Relaxed crystal structures

RaLa2CoO5 (Immm), relaxed in r2SCAN+U:
{"group": "Immm", "cell": {"a": 3.896, "b": 6.117, "c": 12.019}, "sites": [["Ra", "2a", 0, 0, 0], ["La", "4j", 0.5, 0, 0.2969], ["Co", "2c", 0.5, 0.5, 0], ["O", "2d", 0.5, 0, 0.5], ["O", "8l", 0, 0.2406, 0.355]]}

Cs2Co2O5 (Cmcm), relaxed in r2SCAN+U:
{"group": "Cmcm", "cell": {"a": 16.297, "b": 8.263, "c": 5.915}, "sites": [["Cs", "8g", 0.1727, 0.6619, 0.25], ["Co", "8g", 0.1078, 0.1, 0.25], ["O", "4c", 0, 0.0863, 0.25], ["O", "8e", 0.1483, 0, 0], ["O", "8g", 0.1447, 0.2948, 0.25]]}

CsKCoO3 (Ama2), relaxed in r2SCAN+U:
{"group": "Ama2", "cell": {"a": 5.892, "b": 6.767, "c": 12.036}, "sites": [["Cs", "4b", 0.25, 0.7096, 0.178], ["K", "4b", 0.25, 0.7106, 0.8751], ["Co", "4b", 0.25, 0.1563, 0.0158], ["O", "4a", 0, 0, -0.0076], ["O", "4b", 0.25, 0.2444, 0.1529], ["O", "4b", 0.25, 0.3374, 0.9134]]}

CsKCoO3 (P21/m), relaxed in r2SCAN+U:
{"group": "P2_1/m", "cell": {"a": 6.61, "b": 5.84, "c": 7.245, "beta": 120.75}, "sites": [["Cs", "2e", 0.8575, 0.25, 0.2995], ["K", "2e", 0.5802, 0.25, 0.7093], ["Co", "2e", 0.1819, 0.25, 0.0322], ["O", "2a", 0, 0, 0], ["O", "2e", 0.4183, 0.25, 0.2966], ["O", "2e", 0.257, 0.25, 0.833]]}

RbKCoO3 (P21/m), relaxed in r2SCAN+U:
{"group": "P2_1/m", "cell": {"a": 6.544, "b": 5.777, "c": 6.918, "beta": 120.02}, "sites": [["Rb", "2e", 0.8713, 0.25, 0.3053], ["K", "2e", 0.5751, 0.25, 0.7046], ["Co", "2e", 0.1772, 0.25, 0.0136], ["O", "2a", 0, 0, 0], ["O", "2e", 0.4333, 0.25, 0.2751], ["O", "2e", 0.2126, 0.25, 0.7793]]}

BaY2CoO5 (Immm), relaxed in r2SCAN+U:
{"group": "Immm", "cell": {"a": 3.76, "b": 5.78, "c": 11.487}, "sites": [["Ba", "2a", 0, 0, 0], ["Y", "4j", 0.5, 0, 0.2964], ["Co", "2c", 0.5, 0.5, 0], ["O", "2d", 0.5, 0, 0.5], ["O", "8l", 0, 0.2415, 0.3492]]}

CsKCoO3 (P21/m), relaxed in HSE06:
{"group": "P2_1/m", "cell": {"a": 6.67, "b": 5.859, "c": 7.246, "beta": 120.42}, "sites": [["Cs", "2e", 0.8505, 0.25, 0.2955], ["K", "2e", 0.578, 0.25, 0.707], ["Co", "2e", 0.1788, 0.25, 0.0311], ["O", "2a", 0, 0, 0], ["O", "2e", 0.4135, 0.25, 0.291], ["O", "2e", 0.2528, 0.25, 0.8335]]}

RbKCoO3 (Aem2), relaxed in r2SCAN+U:
{"group": "Aem2", "cell": {"a": 6.544, "b": 5.791, "c": 12.06}, "sites": [["Rb", "4c", 0.7209, 0.25, 0.164], ["K", "4c", 0.724, 0.25, 0.8652], ["Co", "4c", 0.169, 0.25, 0.0113], ["O", "4a", 0, 0, 0.0006], ["O", "4c", 0.2853, 0.25, 0.1421], ["O", "4c", 0.3284, 0.25, 0.8957]]}

RbKCoO3 (Cmcm), relaxed in r2SCAN+U:
{"group": "Cmcm", "cell": {"a": 6.229, "b": 11.835, "c": 5.489}, "sites": [["Rb", "4c", 0, 0.7654, 0.25], ["K", "4c", 0, 0.4125, 0.25], ["Co", "4c", 0, 0.0443, 0.25], ["O", "4c", 0, 0.1949, 0.25], ["O", "8e", 0.1898, 0, 0]]}

CsKCoO3 (Aem2), relaxed in r2SCAN+U:
{"group": "Aem2", "cell": {"a": 6.674, "b": 5.903, "c": 12.232}, "sites": [["Cs", "4c", 0.718, 0.25, 0.184], ["K", "4c", 0.7257, 0.25, 0.8838], ["Co", "4c", 0.1599, 0.25, 0.026], ["O", "4a", 0, 0, 0.0045], ["O", "4c", 0.2472, 0.25, 0.1614], ["O", "4c", 0.3424, 0.25, 0.9247]]}

CsKCoO3 (Cmcm), relaxed in r2SCAN+U:
{"group": "Cmcm", "cell": {"a": 6.285, "b": 11.874, "c": 5.588}, "sites": [["Cs", "4c", 0, 0.753, 0.25], ["K", "4c", 0, 0.4156, 0.25], ["Co", "4c", 0, 0.0423, 0.25], ["O", "4c", 0, 0.192, 0.25], ["O", "8e", 0.1885, 0, 0]]}
